Relaxed surfaces of La2Ir2Al (Cmce)

Miller indices refer to the conventional cell with roughly a = 5.9 Å, b = 9.9 Å, c = 7.6 Å. A slab's termination, or an adsorbate's site, needn't be the most stable one. Unless it was free, the lattice is the bulk crystal's, which may come from another functional.

A (010) slab with N added as an adsorbate (4 Al, 8 Ir, 8 La and 1 N atoms), relaxed in RPBE with the first 10 atoms held:
21
Lattice="6.0325 0 0 0 7.5768 0 0 0 23.9574" pbc="T T F"
La 0 4.14 6.613
La 3.016 7.225 6.613
Ir 1.508 1.894 7.765
Ir 4.524 1.894 7.765
Al 3.016 3.872 8.02
Al 0 7.493 8.02
Ir 1.508 5.683 8.868
Ir 4.524 5.683 8.868
La 3.016 0.699 10.013
La 0 3.089 10.013
La 6.03 6.879 11.527
La 3.034 4.413 11.585
Ir 1.533 1.812 12.375
Ir 4.526 1.88 12.528
Al 3.07 0.044 13.409
Ir 4.617 5.616 13.676
Ir 1.507 5.677 13.69
Al 0.08 3.5 13.774
La 0.045 0.513 15.004
La 2.861 3.442 15.129
N 0.789 2.604 15.347

A (010) slab with N added as an adsorbate (4 Al, 8 Ir, 8 La and 1 N atoms), relaxed in RPBE with the first 10 atoms held:
21
Lattice="6.0325 0 0 0 7.5768 0 0 0 23.9574" pbc="T T F"
La 0 4.14 6.613
La 3.016 7.225 6.613
Ir 1.508 1.894 7.765
Ir 4.524 1.894 7.765
Al 3.016 3.872 8.02
Al 0 7.493 8.02
Ir 1.508 5.683 8.868
Ir 4.524 5.683 8.868
La 3.016 0.699 10.013
La 0 3.089 10.013
La 3.016 4.404 11.504
La 0 6.825 11.565
Ir 1.526 1.816 12.424
Ir 4.507 1.816 12.424
Al 3.016 0.006 13.425
Ir 1.497 5.55 13.667
Ir 4.535 5.55 13.667
Al 0 3.459 13.757
La 3.016 3.294 14.929
La 0 0.491 15.087
N 0 2.602 15.444

A (010) slab (4 Al, 8 Ir and 8 La atoms), relaxed in RPBE with the first 10 atoms held:
20
Lattice="6.0325 0 0 0 7.5768 0 0 0 23.9574" pbc="T T F"
La 0 4.14 6.613
La 3.016 7.225 6.613
Ir 1.508 1.894 7.765
Ir 4.524 1.894 7.765
Al 3.016 3.872 8.02
Al 0 7.493 8.02
Ir 1.508 5.683 8.868
Ir 4.524 5.683 8.868
La 3.016 0.699 10.013
La 0 3.089 10.013
La 3.017 4.497 11.447
La 0 6.894 11.446
Ir 1.507 1.917 12.599
Ir 4.526 1.921 12.599
Al 3.02 0.11 13.435
Al 0.004 3.737 13.428
Ir 1.512 5.71 13.688
Ir 4.525 5.709 13.688
La 0.003 0.389 14.837
La 3.02 3.465 14.844
